Trigonal Ti3NiTe6 from first principles

Ti3NiTe6 was modelled from Ti3VTe6 (R-3; itself a constructed crystal) by replacing V by Fe, then replacing Fe by Ni.

Our DFT code relaxed the cell in r2SCAN, with our DFT code's soft PAW datasets, plane waves to 500 eV, Gaussian smearing of 0.1 eV. That geometry also served for PBEsol+SOC (VASP). A copy was also relaxed with the hybrid HSE06 (our DFT code) and PBEsol (our DFT code).

Computing times, on virtual CPUs of a shared AMD EPYC server
Method | k-points | One run
r2SCAN (our DFT code) | 6×6×6 | 1.7 min on 1 CPU
PBEsol (our DFT code) | 6×6×6 | 54 s on 1 CPU
PBEsol+SOC (VASP) | 6×6×6 | not given
r2SCAN+rVV10 (our DFT code) | 6×6×6 | 59 s on 1 CPU
HSE06 (our DFT code) | 6×6×6 | 64 s on 8 CPUs
HSE06 (VASP) | 4×4×4 | not given
PBEsol+DMFT (w2dynamics) | 6×6×6 | not given
One run is the wall time to compute the 10-atom cell from scratch, at fixed geometry with those k-points, plus any analysis of its bands, orbitals and charges, which differs between methods. DMFT's k-points and times are for primitive cells, which can have fewer atoms, and one run covers its bands and all the iterations of its loop.

The properties listed below are for a state with no moment on Ni. HSE06 tends to make a metal's bands too wide and its moments too large, so a GGA is often nearer to measurement. The density of states is a broadened average over interpolated bands, and can be 20% or more from the value at the Fermi level itself.

The crystal is trigonal, R-3 (No. 148, hexagonal axes), with a = 6.629 Å, c = 19.114 Å. Its sites are Ti 3a (0, 0, 0), 6c (0, 0, 0.3345); Ni 3b (0, 0, 1/2); Te 18f (0.3332, 0.0019, 0.0879).

Property | r2SCAN | HSE06 | PBEsol | PBEsol+SOC
Formation energy (eV/atom) | −0.704 | −0.714 | −0.648 | n/a
Volume per atom (Å³) | 24.25 | 23.69 | 22.68 | n/a
Bulk modulus (GPa) | 53 | n/a | 64 | n/a
Density of states at E_F (states/eV per atom) | 0.56 | 0.38 | 0.59 | 0.64
Shear modulus (GPa) | 33 | n/a | 39 | n/a
Debye temperature from elasticity (K) | 253 | n/a | 274 | n/a
Highest phonon at Γ (cm⁻¹) | n/a | 278 | 273 | n/a

It has no band gap in r2SCAN, and the states at the Fermi level are mainly Ti d and Te p. It has none in HSE06 either. Dynamical mean-field theory (PBEsol+DMFT in w2dynamics; U = 8.5 eV and J = 0.93 eV on Ni d; U = 3.7 eV and J = 0.57 eV on Ti d; a static U of 2 eV on Te p) describes the paramagnet at 600 K. Such results depend on U and J, and some true Mott insulators stay metals. The paramagnet is a Fermi liquid. It has a mass enhancement of 1.3 and no large unscreened d moment.

At 0 K, PBEsol finds no imaginary vibration at the zone centre.